Relaxed structures from a DFT study of SiMe3(NMe2) adsorbed on bare Ru(0001)

They can include metastable forms and reference structures, such as a clean host or a free molecule. Learned potentials proposed many of the starting structures, and made any amorphous part.

A slab (C5H15NRu64Si), relaxed in r2SCAN+rVV10 with the first 32 atoms held:
86
Lattice="10.788 0 0 -5.394 9.3427 0 0 0 27" pbc="T T F"
Ru 0 1.557 5
Ru 2.697 1.557 5
Ru 5.394 1.557 5
Ru 8.091 1.557 5
Ru -1.349 3.893 5
Ru 1.349 3.893 5
Ru 4.045 3.893 5
Ru 6.743 3.893 5
Ru -2.697 6.229 5
Ru 0 6.229 5
Ru 2.697 6.229 5
Ru 5.394 6.229 5
Ru -4.045 8.564 5
Ru -1.349 8.564 5
Ru 1.349 8.564 5
Ru 4.045 8.564 5
Ru 1.349 0.779 7.126
Ru 4.045 0.779 7.126
Ru 6.743 0.779 7.126
Ru 9.44 0.779 7.126
Ru 0 3.114 7.126
Ru 2.697 3.114 7.126
Ru 5.394 3.114 7.126
Ru 8.091 3.114 7.126
Ru -1.349 5.45 7.126
Ru 1.349 5.45 7.126
Ru 4.045 5.45 7.126
Ru 6.743 5.45 7.126
Ru -2.697 7.786 7.126
Ru 0 7.786 7.126
Ru 2.697 7.786 7.126
Ru 5.394 7.786 7.126
Ru 5.401 1.55 9.246
Ru 8.102 1.549 9.247
Ru 6.751 3.889 9.245
Ru 0.011 6.22 9.241
Ru 2.705 6.22 9.239
Ru -1.34 8.564 9.24
Ru 1.357 8.559 9.242
Ru 4.054 8.563 9.239
Ru 0.019 1.548 9.259
Ru 2.697 1.548 9.259
Ru -1.34 3.89 9.25
Ru 1.357 3.887 9.251
Ru 4.054 3.889 9.25
Ru -2.685 6.223 9.253
Ru 5.401 6.223 9.253
Ru -4.038 8.571 9.25
Ru 4.085 0.78 11.282
Ru 6.747 0.773 11.298
Ru 9.412 0.779 11.281
Ru -0.012 3.123 11.306
Ru 2.717 3.125 11.31
Ru 5.412 3.112 11.29
Ru 8.082 3.111 11.289
Ru 6.747 5.435 11.295
Ru -1.341 5.455 11.292
Ru 1.353 5.469 11.291
Ru 4.05 5.455 11.292
Ru -2.678 7.759 11.287
Ru 0.013 7.779 11.29
Ru 2.691 7.777 11.289
Ru 5.382 7.755 11.288
Ru 1.353 0.764 11.41
H -0.146 3.621 13.489
H 2.825 3.634 13.475
H -2.884 8.039 13.548
H 5.569 8.045 13.552
N 1.348 0.466 13.73
H 10.024 0.191 13.84
H 3.456 0.175 13.853
C -2.866 8.998 14.098
C 5.553 9.009 14.095
H 3.809 2.426 14.33
H -1.11 2.424 14.375
C -0.185 3.002 14.406
C 2.886 3.005 14.384
Si 1.353 2.005 14.702
H -0.276 3.732 15.219
H 2.995 3.728 15.201
H -2.874 8.74 15.165
H 5.551 8.759 15.165
C 1.369 1.531 16.519
H 0.494 0.956 16.827
H 2.262 0.979 16.814
H 1.361 2.458 17.099

A slab (C5H15NRu64Si), relaxed in r2SCAN+rVV10 with the first 32 atoms held:
86
Lattice="10.788 0 0 -5.394 9.3427 0 0 0 27" pbc="T T F"
Ru 0 1.557 5
Ru 2.697 1.557 5
Ru 5.394 1.557 5
Ru 8.091 1.557 5
Ru -1.349 3.893 5
Ru 1.349 3.893 5
Ru 4.045 3.893 5
Ru 6.743 3.893 5
Ru -2.697 6.229 5
Ru 0 6.229 5
Ru 2.697 6.229 5
Ru 5.394 6.229 5
Ru -4.045 8.564 5
Ru -1.349 8.564 5
Ru 1.349 8.564 5
Ru 4.045 8.564 5
Ru 1.349 0.779 7.126
Ru 4.045 0.779 7.126
Ru 6.743 0.779 7.126
Ru 9.44 0.779 7.126
Ru 0 3.114 7.126
Ru 2.697 3.114 7.126
Ru 5.394 3.114 7.126
Ru 8.091 3.114 7.126
Ru -1.349 5.45 7.126
Ru 1.349 5.45 7.126
Ru 4.045 5.45 7.126
Ru 6.743 5.45 7.126
Ru -2.697 7.786 7.126
Ru 0 7.786 7.126
Ru 2.697 7.786 7.126
Ru 5.394 7.786 7.126
Ru 5.405 1.552 9.249
Ru -1.337 3.888 9.244
Ru 1.358 3.884 9.246
Ru 4.052 3.888 9.247
Ru 6.751 3.889 9.244
Ru -2.688 6.226 9.245
Ru 0.009 6.225 9.246
Ru 2.707 6.225 9.239
Ru 5.399 6.223 9.25
Ru -1.344 8.559 9.247
Ru 1.358 8.56 9.239
Ru 4.056 8.559 9.246
Ru 0.021 1.549 9.252
Ru 8.095 1.549 9.251
Ru 2.698 1.55 9.268
Ru -4.033 8.57 9.251
Ru 4.065 0.77 11.314
Ru 6.761 0.775 11.29
Ru 9.418 0.779 11.283
Ru -0.005 3.138 11.282
Ru 2.704 3.143 11.299
Ru 5.415 3.133 11.289
Ru 8.086 3.117 11.288
Ru 4.046 5.443 11.296
Ru 6.748 5.438 11.289
Ru -1.343 5.453 11.298
Ru 1.352 5.458 11.292
Ru -2.678 7.752 11.282
Ru 0.014 7.766 11.288
Ru 2.689 7.781 11.295
Ru 5.391 7.763 11.291
Ru 1.334 0.771 11.413
H 4.513 1.168 13.341
H 5.45 8.113 13.535
H 9.748 0.857 13.615
H 2.251 3.583 13.63
N 1.068 0.628 13.752
H -0.144 2.378 13.844
H -3.6 7.973 13.91
H -1.357 8.886 13.964
C -0.182 1.325 14.128
C -4.504 8.549 14.116
C 4.063 0.61 14.195
C 2.396 3.178 14.643
Si 2.435 1.324 14.73
H 4.804 0.752 14.991
H 3.349 3.575 15.004
H -0.377 1.244 15.207
H -4.778 8.44 15.174
H 1.597 3.596 15.261
C 2.187 0.821 16.52
H -3.015 9.102 16.687
H 1.194 1.054 16.909
H 2.907 1.38 17.125

A slab (C5H15NRu64Si), relaxed in r2SCAN+rVV10 with the first 32 atoms held:
86
Lattice="10.788 0 0 -5.394 9.3427 0 0 0 27" pbc="T T F"
Ru 0 1.557 5
Ru 2.697 1.557 5
Ru 5.394 1.557 5
Ru 8.091 1.557 5
Ru -1.349 3.893 5
Ru 1.349 3.893 5
Ru 4.045 3.893 5
Ru 6.743 3.893 5
Ru -2.697 6.229 5
Ru 0 6.229 5
Ru 2.697 6.229 5
Ru 5.394 6.229 5
Ru -4.045 8.564 5
Ru -1.349 8.564 5
Ru 1.349 8.564 5
Ru 4.045 8.564 5
Ru 1.349 0.779 7.126
Ru 4.045 0.779 7.126
Ru 6.743 0.779 7.126
Ru 9.44 0.779 7.126
Ru 0 3.114 7.126
Ru 2.697 3.114 7.126
Ru 5.394 3.114 7.126
Ru 8.091 3.114 7.126
Ru -1.349 5.45 7.126
Ru 1.349 5.45 7.126
Ru 4.045 5.45 7.126
Ru 6.743 5.45 7.126
Ru -2.697 7.786 7.126
Ru 0 7.786 7.126
Ru 2.697 7.786 7.126
Ru 5.394 7.786 7.126
Ru 2.707 1.554 9.249
Ru 5.403 1.553 9.245
Ru -1.337 3.884 9.243
Ru 1.357 3.884 9.237
Ru -2.689 6.229 9.242
Ru 0.009 6.223 9.242
Ru 2.706 6.227 9.238
Ru -1.342 8.557 9.245
Ru 1.359 8.556 9.247
Ru 0.007 1.551 9.251
Ru 8.101 1.553 9.251
Ru 4.053 3.887 9.254
Ru 6.754 3.888 9.252
Ru 5.402 6.235 9.251
Ru -4.046 8.555 9.261
Ru 4.065 8.555 9.257
Ru 1.366 0.79 11.317
Ru 4.071 0.777 11.287
Ru 6.738 0.775 11.291
Ru 9.424 0.79 11.299
Ru -0.004 3.132 11.291
Ru 2.708 3.127 11.29
Ru 5.396 3.099 11.295
Ru 8.104 3.111 11.295
Ru -1.334 5.446 11.29
Ru 1.343 5.439 11.29
Ru 4.031 5.419 11.286
Ru 6.759 5.426 11.289
Ru -2.656 7.78 11.281
Ru 0.001 7.78 11.298
Ru 2.673 7.786 11.282
Ru 5.396 7.769 11.41
H 1.299 1.38 13.343
H 6.471 5.664 13.527
H 8.836 0.664 13.611
H 4.119 5.779 13.605
N 5.385 7.48 13.742
H 3.263 7.326 13.827
H -3.312 7.094 13.892
H 2.441 0.133 13.968
C 6.522 6.607 14.105
C 4.15 6.757 14.115
C 1.537 0.702 14.195
C 9.26 0.582 14.624
Si 5.48 9.011 14.718
H 1.788 1.407 14.996
H 9.403 1.605 14.984
H 8.491 0.109 15.242
H 6.483 6.319 15.164
H 4.115 6.552 15.195
C 5.774 8.54 16.509
H -4.005 8.161 16.681
H 5.063 7.807 16.895
H 0.267 0.101 17.114

A slab (C5H15NRu64Si), relaxed in r2SCAN+rVV10 with the first 32 atoms held:
86
Lattice="10.788 0 0 -5.394 9.3427 0 0 0 27" pbc="T T F"
Ru 0 1.557 5
Ru 2.697 1.557 5
Ru 5.394 1.557 5
Ru 8.091 1.557 5
Ru -1.349 3.893 5
Ru 1.349 3.893 5
Ru 4.045 3.893 5
Ru 6.743 3.893 5
Ru -2.697 6.229 5
Ru 0 6.229 5
Ru 2.697 6.229 5
Ru 5.394 6.229 5
Ru -4.045 8.564 5
Ru -1.349 8.564 5
Ru 1.349 8.564 5
Ru 4.045 8.564 5
Ru 1.349 0.779 7.126
Ru 4.045 0.779 7.126
Ru 6.743 0.779 7.126
Ru 9.44 0.779 7.126
Ru 0 3.114 7.126
Ru 2.697 3.114 7.126
Ru 5.394 3.114 7.126
Ru 8.091 3.114 7.126
Ru -1.349 5.45 7.126
Ru 1.349 5.45 7.126
Ru 4.045 5.45 7.126
Ru 6.743 5.45 7.126
Ru -2.697 7.786 7.126
Ru 0 7.786 7.126
Ru 2.697 7.786 7.126
Ru 5.394 7.786 7.126
Ru 0.009 1.553 9.247
Ru 2.706 1.554 9.247
Ru 8.1 1.554 9.247
Ru -1.341 3.888 9.244
Ru 1.359 3.888 9.243
Ru 4.055 3.886 9.245
Ru 6.751 3.886 9.245
Ru 5.402 6.227 9.249
Ru -4.038 8.557 9.244
Ru -1.341 8.559 9.248
Ru 1.36 8.559 9.249
Ru 4.058 8.557 9.245
Ru 5.403 1.555 9.253
Ru -2.685 6.226 9.251
Ru 0.009 6.221 9.251
Ru 2.702 6.225 9.251
Ru 1.35 0.775 11.296
Ru 4.05 0.781 11.298
Ru 6.748 0.781 11.298
Ru 9.446 0.776 11.297
Ru 0.005 3.115 11.299
Ru 2.697 3.1 11.295
Ru 5.397 3.082 11.292
Ru 8.101 3.1 11.293
Ru -1.33 5.446 11.294
Ru 1.339 5.445 11.294
Ru 4.036 5.449 11.317
Ru 6.761 5.448 11.317
Ru -2.683 7.794 11.294
Ru 0.005 7.781 11.297
Ru 2.694 7.793 11.293
Ru 5.401 7.809 11.289
H 4.045 5.747 13.314
H 6.786 5.697 13.295
H 3.927 8.553 14.047
H -3.641 8.427 14.082
H 6.525 4.246 14.323
H 4.222 4.307 14.371
C 6.597 5.335 14.372
C 4.22 5.399 14.396
H 7.506 5.628 14.898
H 3.339 5.76 14.927
N 5.43 5.937 14.911
C 3.99 8.5 15.141
C -3.728 8.376 15.174
H 1.668 0.063 15.543
H 9.459 0.185 15.507
H 3.048 8.089 15.51
H -2.83 7.889 15.56
Si 5.482 7.527 15.686
C 5.451 7.278 17.536
H 4.545 6.753 17.848
H 6.308 6.69 17.87
H 5.478 8.237 18.061

A slab (C5H15NRu64Si), relaxed in rev-vdW-DF2 with the first 32 atoms held:
86
Lattice="10.8452 0 0 -5.4226 9.3922 0 0 0 27.1431" pbc="T T F"
Ru 0 1.565 5.026
Ru 2.711 1.565 5.026
Ru 5.423 1.565 5.026
Ru 8.134 1.565 5.026
Ru -1.356 3.914 5.026
Ru 1.356 3.914 5.026
Ru 4.066 3.914 5.026
Ru 6.779 3.914 5.026
Ru -2.711 6.262 5.026
Ru 0 6.262 5.026
Ru 2.711 6.262 5.026
Ru 5.423 6.262 5.026
Ru -4.066 8.609 5.026
Ru -1.356 8.609 5.026
Ru 1.356 8.609 5.026
Ru 4.066 8.609 5.026
Ru 1.356 0.783 7.164
Ru 4.066 0.783 7.164
Ru 6.779 0.783 7.164
Ru 9.49 0.783 7.164
Ru 0 3.131 7.164
Ru 2.711 3.131 7.164
Ru 5.423 3.131 7.164
Ru 8.134 3.131 7.164
Ru -1.356 5.479 7.164
Ru 1.356 5.479 7.164
Ru 4.066 5.479 7.164
Ru 6.779 5.479 7.164
Ru -2.711 7.827 7.164
Ru 0 7.827 7.164
Ru 2.711 7.827 7.164
Ru 5.423 7.827 7.164
Ru 0.008 1.56 9.296
Ru 2.716 1.561 9.298
Ru 5.43 1.562 9.291
Ru 8.14 1.563 9.297
Ru -1.347 3.906 9.288
Ru 1.361 3.907 9.289
Ru 4.073 3.91 9.299
Ru 6.787 3.909 9.299
Ru -2.705 6.261 9.288
Ru 0.007 6.256 9.29
Ru 2.718 6.262 9.289
Ru 5.428 6.27 9.3
Ru -4.069 8.602 9.306
Ru -1.351 8.603 9.294
Ru 1.365 8.603 9.293
Ru 4.084 8.6 9.309
Ru 6.766 0.78 11.349
Ru 6.797 5.45 11.345
Ru -2.678 7.831 11.344
Ru 2.682 7.826 11.343
Ru 1.373 0.797 11.361
Ru 4.077 0.781 11.353
Ru 9.484 0.793 11.367
Ru 0.009 3.144 11.354
Ru 2.708 3.128 11.356
Ru 5.427 3.119 11.355
Ru 8.137 3.14 11.352
Ru -1.346 5.472 11.351
Ru 1.35 5.475 11.352
Ru 4.057 5.452 11.351
Ru 0.005 7.821 11.359
Ru 5.427 7.819 11.482
H 9.454 1.33 13.516
H 4.337 5.706 13.601
H 1.869 0.813 13.726
H 6.7 5.812 13.664
N 5.435 7.522 13.843
H -3.279 7.361 13.92
H 3.332 7.144 13.985
C 4.29 6.647 14.196
C 6.672 6.786 14.201
H 8.363 0.111 14.26
C 9.286 0.689 14.414
C 1.531 0.599 14.76
Si 5.348 9.047 14.865
H 9.098 1.412 15.228
H 2.356 0.074 15.265
H 1.395 1.576 15.252
H 4.326 6.343 15.259
H 6.707 6.552 15.284
C 5.11 8.524 16.662
H 4.11 8.107 16.853
H 5.859 7.802 17.019
H 10.632 0.035 17.286

A slab (C5H15NRu64Si), relaxed in vdW-DF2 with the first 32 atoms held:
86
Lattice="11.1785 0 0 -5.5893 9.6809 0 0 0 27.9774" pbc="T T F"
Ru 0 1.613 5.181
Ru 2.795 1.613 5.181
Ru 5.589 1.613 5.181
Ru 8.384 1.613 5.181
Ru -1.398 4.034 5.181
Ru 1.398 4.034 5.181
Ru 4.191 4.034 5.181
Ru 6.987 4.034 5.181
Ru -2.795 6.455 5.181
Ru 0 6.455 5.181
Ru 2.795 6.455 5.181
Ru 5.589 6.455 5.181
Ru -4.191 8.874 5.181
Ru -1.398 8.874 5.181
Ru 1.398 8.874 5.181
Ru 4.191 8.874 5.181
Ru 1.398 0.807 7.384
Ru 4.191 0.807 7.384
Ru 6.987 0.807 7.384
Ru 9.782 0.807 7.384
Ru 0 3.227 7.384
Ru 2.795 3.227 7.384
Ru 5.589 3.227 7.384
Ru 8.384 3.227 7.384
Ru -1.398 5.647 7.384
Ru 1.398 5.647 7.384
Ru 4.191 5.647 7.384
Ru 6.987 5.647 7.384
Ru -2.795 8.068 7.384
Ru 0 8.068 7.384
Ru 2.795 8.068 7.384
Ru 5.589 8.068 7.384
Ru 0.006 1.609 9.578
Ru 2.8 1.61 9.582
Ru 5.595 1.61 9.576
Ru 8.391 1.611 9.581
Ru -1.39 4.029 9.576
Ru 1.402 4.03 9.575
Ru 4.198 4.031 9.582
Ru 6.993 4.032 9.581
Ru 0.006 6.45 9.577
Ru -2.789 6.453 9.576
Ru 2.801 6.453 9.576
Ru 5.595 6.461 9.592
Ru -4.193 8.867 9.593
Ru -1.393 8.87 9.579
Ru 1.405 8.869 9.579
Ru 4.206 8.866 9.592
Ru 1.41 0.821 11.704
Ru 4.199 0.805 11.701
Ru 6.983 0.804 11.699
Ru 9.774 0.819 11.701
Ru 0.003 3.232 11.703
Ru 2.795 3.229 11.702
Ru 5.592 3.222 11.702
Ru 8.389 3.232 11.702
Ru -1.393 5.645 11.701
Ru 1.397 5.646 11.702
Ru 4.183 5.625 11.698
Ru 7.001 5.625 11.696
Ru -2.768 8.069 11.695
Ru 0.003 8.063 11.705
Ru 2.774 8.066 11.694
Ru 5.591 8.07 11.791
H 1.569 0.938 14.317
H 9.514 0.936 14.27
H 4.49 6.009 14.323
H 6.881 6.123 14.342
H -3.448 7.622 14.734
N 5.601 7.782 14.727
H 3.499 7.403 14.773
C 4.435 6.884 14.982
C 6.858 7.016 14.978
C 9.533 0.578 15.305
C 1.462 0.679 15.377
H 3.038 9.669 15.465
H 2.388 0.189 15.69
Si 5.521 9.312 15.707
H 9.472 1.464 15.947
H 1.381 1.621 15.928
H 4.42 6.515 16.018
H 6.934 6.678 16.022
C 5.486 8.864 17.553
H 4.6 8.284 17.822
H 6.367 8.294 17.861
H 11.056 0.101 18.149
